Relaxed structures: R-3m GeSb2Te4(0001) on C2/c YNbO4(010)

5 cells of GeSb2Te4(0001) on 3 of YNbO4(010), with [10-10] along [102]; the film is strained by +3.9% and −1.7% in the plane and −1.0% along its normal. The learned potential PET-MAD placed the film on the substrate, for up to three pairs of terminations. DFT then relaxed up to 6 Å on each side of the interface, with the rest of the substrate held and the rest of the film rigid, and the same atoms of each slab alone.

The strained slab of R-3m GeSb2Te4(0001) alone (10 Ge, 20 Sb and 40 Te atoms), relaxed in r2SCAN+rVV10:
70
Lattice="5.4743 5.2699 0 -9.7445 5.2699 0 0 0 38.4" pbc="T T F"
Te -3.804 2.859 7.068
Te 0.334 3.913 7.068
Te 4.473 4.967 7.068
Te -6.607 6.021 7.068
Te -2.469 7.075 7.068
Sb -1.458 2.138 8.742
Sb 2.68 3.192 8.742
Sb -4.261 5.3 8.742
Sb -0.123 6.354 8.742
Sb -2.926 9.516 8.742
Te 0.919 1.435 10.734
Te -6.022 3.543 10.734
Te -1.883 4.597 10.734
Te 2.255 5.651 10.734
Te -4.686 7.759 10.734
Ge -3.653 2.83 12.398
Ge 0.486 3.885 12.398
Ge 4.625 4.939 12.398
Ge -6.456 5.992 12.398
Ge -2.317 7.047 12.398
Te -1.325 2.121 14.073
Te 2.814 3.175 14.073
Te -4.128 5.283 14.073
Te 0.011 6.337 14.073
Te -2.792 9.499 14.073
Sb 1.004 1.421 16.063
Sb -5.938 3.529 16.063
Sb -1.799 4.583 16.063
Sb 2.34 5.637 16.063
Sb -4.602 7.745 16.063
Te -3.592 2.818 17.738
Te 0.546 3.872 17.738
Te 4.685 4.926 17.738
Te -6.395 5.98 17.738
Te -2.257 7.034 17.738
Te -1.397 2.125 20.658
Te 2.742 3.179 20.658
Te -4.2 5.287 20.658
Te -0.061 6.341 20.658
Te -2.864 9.503 20.658
Sb 0.944 1.423 22.337
Sb -5.997 3.531 22.337
Sb -1.859 4.585 22.337
Sb 2.28 5.639 22.337
Sb -4.661 7.747 22.337
Te -3.666 2.824 24.328
Te 0.472 3.878 24.328
Te 4.611 4.932 24.328
Te -6.469 5.986 24.328
Te -2.331 7.04 24.328
Ge -1.339 2.128 26.008
Ge 2.8 3.182 26.008
Ge -4.142 5.29 26.008
Ge -0.003 6.344 26.008
Ge -2.806 9.506 26.008
Te 1.046 1.415 27.646
Te -5.895 3.522 27.646
Te -1.757 4.577 27.646
Te 2.382 5.631 27.646
Te -4.56 7.739 27.646
Sb -3.532 2.824 29.641
Sb 0.606 3.878 29.641
Sb 4.745 4.932 29.641
Sb -6.335 5.986 29.641
Sb -2.196 7.04 29.641
Te -1.168 2.107 31.315
Te 2.971 3.161 31.315
Te -3.971 5.269 31.315
Te 0.168 6.323 31.315
Te -2.635 9.485 31.315
